Relaxed point defects in Cd2Si7AlPt5 (Imm2)

Each is one defect in a periodic cell, named by the atoms that it adds and removes. Nearby atoms may have rearranged, and its site needn't be the most stable one. Unless it was free, the lattice is the bulk crystal's, which may come from another functional.

One interstitial He atom (Al5Cd10HePt25Si35), relaxed in r2SCAN with the lattice free:
76
Lattice="4.1531 8.2371 0 -8.2809 4.1059 0 14.4727 -22.6205 14.961" pbc="T T T"
Cd -2.076 2.064 0.006
Cd -4.152 4.091 0.014
Cd -6.252 6.174 0.03
Cd -2.054 6.189 0.03
Cd 2.051 6.194 0.006
Cd -4.154 8.272 0.014
Cd -2.076 10.3 0.01
Pt -0.021 -2.033 2.013
Pt -4.157 2.054 2.013
Pt -0.025 2.07 2.012
Pt 4.128 2.076 1.993
Pt 0 6.187 2.012
Si -2.087 -2.046 3.219
Si 2.051 -2.043 3.212
Si 4.126 0.018 3.245
Si -2.091 2.066 3.219
Si 2.058 2.072 3.206
Si 6.198 2.08 3.206
Si 4.13 4.133 3.245
Si -4.158 0.001 3.259
Si -0.02 0.019 3.259
Si -0.012 4.129 3.25
Pt 2.047 -4.101 4.606
Pt -2.089 0.01 4.616
Pt 2.056 0.015 4.606
Pt 6.197 0.023 4.606
Pt 2.059 4.128 4.606
Al 4.115 -8.214 6.056
Si 2.047 -6.158 6.07
Si 6.189 -6.156 6.073
Al -0.023 -4.101 6.054
Al 4.117 -4.099 6.058
Al 8.266 -4.092 6.058
Si 2.051 -2.043 6.071
Si 6.195 -2.036 6.073
Al 4.126 0.016 6.054
Si 2.056 2.072 6.07
Pt -0.025 -6.161 7.53
Pt 4.12 -6.155 7.537
Pt 8.259 -6.15 7.536
Pt 4.124 -2.042 7.536
Pt 8.264 -2.036 7.537
Si 8.254 -12.323 8.899
Si 6.186 -10.271 8.893
Si 4.115 -8.214 8.903
Si 8.257 -8.211 8.899
Si 2.045 -6.157 8.893
Si 6.19 -6.151 8.904
Si 10.332 -6.149 8.895
Si 4.125 -4.098 8.91
Si 8.259 -4.094 8.91
Si 6.194 -2.041 8.904
Pt 6.187 -12.327 10.309
Pt 10.322 -12.317 10.31
Pt 6.189 -8.218 10.31
Pt 10.324 -8.208 10.309
Pt 6.192 -4.096 10.329
Si 6.179 -14.386 11.731
Si 10.321 -14.351 11.734
Si 4.138 -12.33 11.716
Si 8.255 -12.321 11.717
Si 12.396 -12.32 11.71
Si 6.187 -10.273 11.736
Si 10.324 -10.262 11.736
Si 14.471 -10.289 11.734
Si 8.257 -8.213 11.717
Si 12.374 -8.204 11.716
Pt 12.4 -18.505 12.941
Pt 8.24 -14.372 12.941
Pt 12.403 -14.367 12.941
Pt 8.256 -10.267 12.941
Pt 12.39 -10.274 12.941
He 10.32 -16.439 13.28
Cd 14.469 -14.366 14.948
Cd 18.604 -14.381 14.948
Cd 14.46 -18.492 14.953
